Relaxed structures from a DFT study of the reaction SiH2Cl2(g) → SiHCl2* + H* (dissociative adsorption) at the two atoms of one dimer (bare Si and bare Si) on clean Si(001)-2×1, strained by +3.0% in its plane

They can include metastable forms and reference structures, such as a clean host or a free molecule. Learned potentials proposed many of the starting structures, and made any amorphous part.

A slab (Cl2H34Si113), relaxed in r2SCAN+rVV10 with the first 64 atoms held:
149
Lattice="15.836 0 0 0 15.836 0 0 0 27.5" pbc="T T F"
H 1.98 0.826 6
H 5.939 0.826 6
H 9.898 0.826 6
H 13.857 0.826 6
H 1.98 3.134 6
H 5.939 3.134 6
H 9.898 3.134 6
H 13.857 3.134 6
H 1.98 4.785 6
H 5.939 4.785 6
H 9.898 4.785 6
H 13.857 4.785 6
H 1.98 7.093 6
H 5.939 7.093 6
H 9.898 7.093 6
H 13.857 7.093 6
H 1.98 8.743 6
H 5.939 8.743 6
H 9.898 8.743 6
H 13.857 8.743 6
H 1.98 11.052 6
H 5.939 11.052 6
H 9.898 11.052 6
H 13.857 11.052 6
H 1.98 12.703 6
H 5.939 12.703 6
H 9.898 12.703 6
H 13.857 12.703 6
H 1.98 15.011 6
H 5.939 15.011 6
H 9.898 15.011 6
H 13.857 15.011 6
Si 1.98 1.98 6.942
Si 5.939 1.98 6.942
Si 9.898 1.98 6.942
Si 13.857 1.98 6.942
Si 1.98 5.939 6.942
Si 5.939 5.939 6.942
Si 9.898 5.939 6.942
Si 13.857 5.939 6.942
Si 1.98 9.898 6.942
Si 5.939 9.898 6.942
Si 9.898 9.898 6.942
Si 13.857 9.898 6.942
Si 1.98 13.857 6.942
Si 5.939 13.857 6.942
Si 9.898 13.857 6.942
Si 13.857 13.857 6.942
Si 0 1.98 8.273
Si 3.959 1.98 8.273
Si 7.918 1.98 8.273
Si 11.877 1.98 8.273
Si 0 5.939 8.273
Si 3.959 5.939 8.273
Si 7.918 5.939 8.273
Si 11.877 5.939 8.273
Si 0 9.898 8.273
Si 3.959 9.898 8.273
Si 7.918 9.898 8.273
Si 11.877 9.898 8.273
Si 0 13.857 8.273
Si 3.959 13.857 8.273
Si 7.918 13.857 8.273
Si 11.877 13.857 8.273
Si 4.02 0 9.598
Si 7.904 0.001 9.602
Si 11.934 0.001 9.599
Si 15.822 0 9.602
Si 3.973 3.96 9.603
Si 7.859 3.961 9.598
Si 11.892 3.959 9.601
Si 15.774 3.959 9.596
Si 4.019 7.918 9.595
Si 7.906 7.918 9.602
Si 11.941 7.919 9.595
Si 15.822 7.918 9.602
Si 3.973 11.876 9.604
Si 7.86 11.875 9.601
Si 11.889 11.876 9.603
Si 15.775 11.876 9.598
Si 2.013 -0.001 10.822
Si 9.927 0.003 10.826
Si 1.944 3.959 10.82
Si 9.867 3.963 10.822
Si 2.014 7.918 10.819
Si 9.936 7.919 10.816
Si 1.945 11.874 10.823
Si 9.865 11.869 10.829
Si 5.966 0.001 11.036
Si 13.882 0.002 11.035
Si 5.912 3.96 11.035
Si 13.829 3.961 11.033
Si 5.963 7.92 11.031
Si 13.885 7.918 11.034
Si 5.912 11.875 11.038
Si 13.829 11.875 11.034
Si 1.978 1.979 12.107
Si 9.892 1.984 12.11
Si 1.976 5.939 12.102
Si 9.911 5.94 12.097
Si 1.98 9.894 12.11
Si 9.905 9.891 12.113
Si 1.98 13.855 12.106
Si 9.896 13.856 12.107
Si 5.939 1.982 12.423
Si 13.855 1.983 12.42
Si 5.939 5.945 12.417
Si 13.847 5.938 12.42
Si 5.937 9.891 12.425
Si 13.848 9.896 12.42
Si 5.938 13.856 12.422
Si 13.857 13.856 12.418
Si 3.831 1.88 13.624
Si 11.746 1.901 13.62
Si 0.126 2.079 13.624
Si 8.042 2.093 13.631
Si 0.121 5.838 13.616
Si 8.065 5.86 13.589
Si 3.827 6.037 13.619
Si 11.748 6.06 13.636
Si 3.831 9.793 13.632
Si 11.75 9.773 13.639
Si 0.12 9.996 13.62
Si 8.054 9.974 13.612
Si 0.128 13.758 13.622
Si 8.045 13.761 13.62
Si 11.749 13.946 13.615
Si 3.83 13.953 13.624
Si 1.007 0.001 14.333
Si 8.915 0.009 14.332
Si 2.949 3.958 14.331
Si 10.87 3.989 14.329
Si 0.991 7.917 14.328
Si 2.951 11.873 14.336
Si 10.887 11.854 14.321
Si 8.918 7.915 14.446
Si 11.137 0.004 14.94
Si 8.663 11.865 14.938
Si 3.232 -0.001 14.979
Si 0.724 3.962 14.977
Si 8.639 3.989 14.971
Si 3.214 7.912 14.981
Si 0.726 11.875 14.976
Si 11.22 7.916 15.09
H 6.031 6.95 15.84
H 8.281 7.88 16.199
Si 6.869 7.711 16.778
Cl 6.161 9.587 17.044
Cl 7.119 6.728 18.524

A slab (Cl2H34Si113), relaxed in r2SCAN+rVV10 with the first 64 atoms held:
149
Lattice="15.836 0 0 0 15.836 0 0 0 27.5" pbc="T T F"
H 1.98 0.826 6
H 5.939 0.826 6
H 9.898 0.826 6
H 13.857 0.826 6
H 1.98 3.134 6
H 5.939 3.134 6
H 9.898 3.134 6
H 13.857 3.134 6
H 1.98 4.785 6
H 5.939 4.785 6
H 9.898 4.785 6
H 13.857 4.785 6
H 1.98 7.093 6
H 5.939 7.093 6
H 9.898 7.093 6
H 13.857 7.093 6
H 1.98 8.743 6
H 5.939 8.743 6
H 9.898 8.743 6
H 13.857 8.743 6
H 1.98 11.052 6
H 5.939 11.052 6
H 9.898 11.052 6
H 13.857 11.052 6
H 1.98 12.703 6
H 5.939 12.703 6
H 9.898 12.703 6
H 13.857 12.703 6
H 1.98 15.011 6
H 5.939 15.011 6
H 9.898 15.011 6
H 13.857 15.011 6
Si 1.98 1.98 6.942
Si 5.939 1.98 6.942
Si 9.898 1.98 6.942
Si 13.857 1.98 6.942
Si 1.98 5.939 6.942
Si 5.939 5.939 6.942
Si 9.898 5.939 6.942
Si 13.857 5.939 6.942
Si 1.98 9.898 6.942
Si 5.939 9.898 6.942
Si 9.898 9.898 6.942
Si 13.857 9.898 6.942
Si 1.98 13.857 6.942
Si 5.939 13.857 6.942
Si 9.898 13.857 6.942
Si 13.857 13.857 6.942
Si 0 1.98 8.273
Si 3.959 1.98 8.273
Si 7.918 1.98 8.273
Si 11.877 1.98 8.273
Si 0 5.939 8.273
Si 3.959 5.939 8.273
Si 7.918 5.939 8.273
Si 11.877 5.939 8.273
Si 0 9.898 8.273
Si 3.959 9.898 8.273
Si 7.918 9.898 8.273
Si 11.877 9.898 8.273
Si 0 13.857 8.273
Si 3.959 13.857 8.273
Si 7.918 13.857 8.273
Si 11.877 13.857 8.273
Si 4.021 0.001 9.598
Si 7.903 0 9.601
Si 11.936 0.001 9.598
Si 15.823 0 9.602
Si 3.972 3.958 9.602
Si 7.854 3.96 9.595
Si 11.889 3.959 9.602
Si 15.775 3.959 9.595
Si 4.021 7.917 9.598
Si 7.907 7.916 9.605
Si 11.936 7.916 9.6
Si 15.823 7.917 9.603
Si 3.972 11.878 9.601
Si 7.859 11.878 9.598
Si 11.891 11.878 9.601
Si 15.775 11.877 9.597
Si 2.015 0.001 10.821
Si 9.928 0.003 10.821
Si 1.945 3.957 10.819
Si 9.86 3.957 10.817
Si 2.014 7.915 10.823
Si 9.931 7.908 10.831
Si 1.945 11.877 10.821
Si 9.866 11.879 10.822
Si 5.967 0.004 11.037
Si 13.884 0.002 11.034
Si 5.91 3.958 11.035
Si 13.831 3.96 11.032
Si 5.968 7.914 11.037
Si 13.883 7.916 11.037
Si 5.911 11.879 11.033
Si 13.829 11.879 11.035
Si 1.979 1.98 12.108
Si 9.888 1.979 12.099
Si 1.98 5.935 12.106
Si 9.892 5.928 12.116
Si 1.979 9.896 12.107
Si 9.896 9.898 12.104
Si 1.98 13.857 12.105
Si 9.9 13.858 12.106
Si 5.948 1.983 12.426
Si 13.857 1.984 12.417
Si 5.946 5.932 12.425
Si 13.86 5.935 12.425
Si 5.936 9.899 12.417
Si 13.859 9.898 12.419
Si 5.939 13.86 12.421
Si 13.856 13.86 12.422
Si 3.835 1.882 13.623
Si 11.737 1.897 13.591
Si 0.126 2.08 13.626
Si 8.053 2.103 13.641
Si 0.131 5.833 13.626
Si 8.048 5.809 13.641
Si 3.834 6.031 13.621
Si 11.748 6.019 13.618
Si 3.831 9.799 13.623
Si 11.75 9.81 13.615
Si 0.128 9.994 13.624
Si 8.042 9.995 13.613
Si 0.129 13.76 13.621
Si 8.049 13.775 13.619
Si 3.831 13.957 13.623
Si 11.751 13.972 13.626
Si 1.008 0.003 14.332
Si 8.929 0.025 14.326
Si 2.95 3.956 14.334
Si 1.008 7.913 14.332
Si 8.9 7.901 14.31
Si 2.951 11.878 14.332
Si 10.875 11.891 14.329
Si 10.892 3.954 14.419
Si 11.119 7.918 14.926
Si 3.233 0.002 14.979
Si 11.157 0.027 14.972
Si 0.725 3.956 14.991
Si 3.232 7.914 14.973
Si 0.726 11.877 14.976
Si 8.652 11.882 14.951
Si 8.614 3.957 15.08
Cl 12.294 3.599 16.858
Cl 14.053 6.453 16.877
H 11.284 6.169 17.666
Si 12.55 5.433 17.794
H 12.951 5.13 19.177
